Relaxed structures: R-3 CaSnF6(01-12) on Pca21 ZrO2(210)

2 cells of CaSnF6(01-12) on 1 of ZrO2(210), with [2-1-10] along [001]; the film is strained by −1.8% and −3.0% in the plane and +0.2% along its normal. The learned potential PET-MAD placed the film on the substrate, for up to three pairs of terminations. DFT then relaxed up to 6 Å on each side of the interface, with the rest of the substrate held and the rest of the film rigid, and the same atoms of each slab alone.

The interface (10 Ca, 60 F, 64 O, 10 Sn and 32 Zr atoms), relaxed in r2SCAN+rVV10:
176
Lattice="5.0854 0 0 0 11.4182 0 0 0 51.2" pbc="T T F"
O 1.183 0.812 6.572
O 0.908 6.383 6.59
Zr 0.156 10.696 7.243
Zr 2.077 5.038 7.406
O 1.365 9.082 7.38
O 0.933 3.413 7.559
O 3.963 8.962 7.557
O 3.45 3.358 7.653
O 3.495 0.03 7.965
Zr 2.285 1.734 8.007
Zr 0.126 7.461 8.112
O 3.485 6.183 8.3
Zr 2.652 9.583 8.985
O 0.988 5.552 9.117
O 0.963 10.987 9.061
Zr 4.877 3.674 9.258
O 1.147 2.076 9.696
O 1.335 8.084 9.81
O 3.71 1.989 9.911
O 3.888 8.02 10.009
O 3.226 4.455 10.32
Zr 2.62 6.39 10.349
O 3.323 10.703 10.622
Zr 5.037 0.492 10.654
O 0.657 3.892 11.348
Zr 2.471 2.771 11.422
Zr 0.025 8.291 11.69
O 0.736 10.186 11.693
O 1.272 6.563 12.002
O 1.272 1.2 12.182
O 3.814 6.478 12.166
O 3.814 1.115 12.346
O 3.252 8.909 12.628
Zr 2.551 10.823 12.655
Zr 0.008 4.964 12.942
O 3.252 3.834 12.958
Zr 2.551 7.206 13.744
O 0.709 8.336 13.728
Zr 0.008 1.347 14.031
O 0.709 3.261 14.057
O 1.272 11.055 14.34
O 1.272 5.692 14.52
O 3.814 10.97 14.504
O 3.814 5.607 14.684
O 3.252 1.983 14.966
Zr 2.551 3.897 14.993
O 3.252 8.326 15.296
Zr 0.008 9.456 15.28
Zr 2.551 0.28 16.082
O 0.709 1.41 16.066
Zr 0.008 5.839 16.369
O 0.709 7.753 16.396
O 1.272 4.129 16.678
O 3.814 4.044 16.842
O 1.272 10.184 16.858
O 3.814 10.099 17.022
O 3.252 6.475 17.305
Zr 2.551 8.389 17.331
O 3.252 1.4 17.634
Zr 0.008 2.53 17.619
Zr 2.551 4.772 18.42
O 0.709 5.902 18.404
O 0.709 0.827 18.734
Zr 0.008 10.331 18.708
O 1.272 8.621 19.017
O 1.272 3.258 19.196
O 3.814 8.536 19.18
O 3.817 3.145 19.404
Zr 2.559 1.44 19.686
O 3.297 10.969 19.719
Zr 5.016 6.97 19.931
O 3.198 5.817 20.01
O 0.79 10.458 20.738
Zr 2.501 9.248 20.753
Zr 0.08 3.342 21.03
O 0.671 5.277 21.041
O 1.353 1.731 21.357
O 1.175 7.743 21.416
O 3.892 1.622 21.594
O 3.695 7.628 21.635
Zr 2.34 6.036 22.092
O 3.551 4.16 22.269
Zr 0.092 0.101 22.397
O 3.548 10.058 22.435
O 1.019 3.611 23.075
Zr 2.699 2.279 23.243
Zr 4.8 8.063 23.311
O 1.024 9.675 23.334
O 0.907 6.448 23.628
O 1.436 0.781 23.744
O 3.474 6.335 23.797
O 3.897 0.616 24.032
Zr 4.694 4.767 23.97
Zr 2.642 10.486 24.3
O 3.601 3.265 24.813
O 3.78 8.883 24.912
F 0.791 10.685 25.762
F 0.309 5.08 25.964
F 1.936 1.771 26.756
F 1.834 7.503 26.818
F 3.007 10.699 26.77
F 2.879 4.977 26.908
Ca 3.845 2.996 27.124
Ca 3.85 8.629 27.207
Sn 1.274 0.061 27.489
Sn 1.248 5.778 27.588
F 4.716 1.055 27.862
F 4.703 6.753 28.06
F 0.547 4.063 28.232
F 0.53 9.795 28.162
F 2.119 0.45 29.192
F 2.158 6.216 29.249
F 3.173 3.31 29.434
F 3.155 9.047 29.432
F 4.603 5.378 30.649
F 4.597 11.089 30.642
F 0.43 2.72 30.695
F 0.425 8.434 30.676
Ca 1.336 0.794 31.257
Sn 3.879 3.651 31.256
Ca 1.336 6.503 31.257
Sn 3.879 9.36 31.256
F 3.137 1.943 31.885
F 2.265 4.59 31.88
F 3.137 7.652 31.885
F 2.265 10.299 31.88
F 4.679 3.962 33.038
F 4.679 9.671 33.038
F 0.537 1.137 33.344
F 0.537 6.846 33.344
F 2.942 0.495 34.497
F 2.081 3.15 34.495
F 2.942 6.204 34.497
F 2.081 8.859 34.495
Sn 1.336 1.445 35.126
Ca 3.879 4.298 35.127
Sn 1.336 7.154 35.126
Ca 3.879 10.007 35.127
F 4.808 2.385 35.75
F 0.594 5.447 35.755
F 4.808 8.094 35.75
F 0.594 11.156 35.755
F 2.136 1.756 36.908
F 2.136 7.465 36.908
F 3.08 4.64 37.214
F 3.08 10.349 37.214
F 4.624 0.944 38.365
F 0.399 3.999 38.367
F 4.624 6.653 38.365
F 0.399 9.708 38.367
Ca 1.336 2.092 38.997
Sn 3.879 4.948 38.996
Ca 1.336 7.801 38.997
Sn 3.879 10.657 38.996
F 2.269 0.173 39.618
F 3.168 3.223 39.615
F 2.269 5.882 39.618
F 3.168 8.932 39.615
F 4.723 5.261 40.755
F 4.723 10.97 40.755
F 0.693 2.417 41.153
F 0.693 8.126 41.153
F 2.201 4.471 42.248
F 2.201 10.18 42.248
F 3.07 1.728 42.268
F 3.07 7.437 42.268
Ca 4.047 5.557 42.833
Ca 4.047 11.266 42.833
Sn 1.502 2.739 42.937
Sn 1.502 8.448 42.937
F 0.724 1.012 43.55
F 4.948 3.682 43.505
F 0.724 6.721 43.55
F 4.948 9.392 43.505
F 2.382 3.073 44.61
F 2.382 8.782 44.61

The strained slab of R-3 CaSnF6(01-12) alone (10 Ca, 60 F and 10 Sn atoms), relaxed in r2SCAN+rVV10:
80
Lattice="5.0854 0 0 0 11.4182 0 0 0 32" pbc="T T F"
F 0.158 4.661 6.674
F 4.902 1.028 6.82
F 1.825 7.265 7.035
F 2.226 10.48 7.281
F 2.723 4.759 7.654
F 2.128 1.831 7.8
Ca 4.018 2.998 8.043
Sn 1.069 5.726 8.043
Sn 0.978 0.279 8.216
Ca 3.216 8.639 8.162
F 4.58 6.907 8.281
F 4.972 10.042 8.387
F 0.41 4.293 9.205
F 4.878 1.366 9.352
F 1.876 6.576 9.651
F 1.984 0.012 9.886
F 3.121 3.335 10.206
F 3.001 8.973 10.277
F 0.391 8.426 11.333
F 4.536 5.445 11.446
F 4.594 11.073 11.374
F 0.486 2.782 11.518
Ca 1.343 0.798 11.991
Sn 3.885 3.655 11.989
Ca 1.343 6.508 11.991
Sn 3.885 9.364 11.989
F 3.144 1.947 12.618
F 2.272 4.594 12.614
F 3.144 7.656 12.618
F 2.272 10.303 12.614
F 4.685 3.966 13.771
F 4.685 9.675 13.771
F 0.544 1.141 14.078
F 0.544 6.85 14.078
F 2.948 0.5 15.23
F 2.088 3.154 15.228
F 2.948 6.209 15.23
F 2.088 8.863 15.228
Sn 1.343 1.449 15.86
Ca 3.885 4.302 15.861
Sn 1.343 7.158 15.86
Ca 3.885 10.011 15.861
F 4.814 2.389 16.484
F 0.601 5.451 16.488
F 4.814 8.098 16.484
F 0.601 11.16 16.488
F 2.143 1.76 17.641
F 2.143 7.469 17.641
F 3.086 4.644 17.948
F 3.086 10.353 17.948
F 4.63 0.948 19.098
F 0.406 4.003 19.101
F 4.63 6.657 19.098
F 0.406 9.712 19.101
Ca 1.343 2.096 19.731
Sn 3.885 4.952 19.73
Ca 1.343 7.805 19.731
Sn 3.885 10.661 19.73
F 3.175 3.227 20.348
F 3.175 8.936 20.348
F 2.276 0.177 20.352
F 2.276 5.886 20.352
F 4.73 5.265 21.488
F 4.73 10.974 21.488
F 0.7 2.421 21.887
F 0.7 8.13 21.887
F 3.077 1.732 23.002
F 2.208 4.475 22.981
F 3.077 7.441 23.002
F 2.208 10.184 22.981
Ca 4.053 5.561 23.566
Ca 4.053 11.27 23.566
Sn 1.508 2.743 23.67
Sn 1.508 8.453 23.67
F 4.955 3.687 24.238
F 4.955 9.396 24.238
F 0.731 1.016 24.283
F 0.731 6.725 24.283
F 2.389 3.077 25.343
F 2.389 8.787 25.343
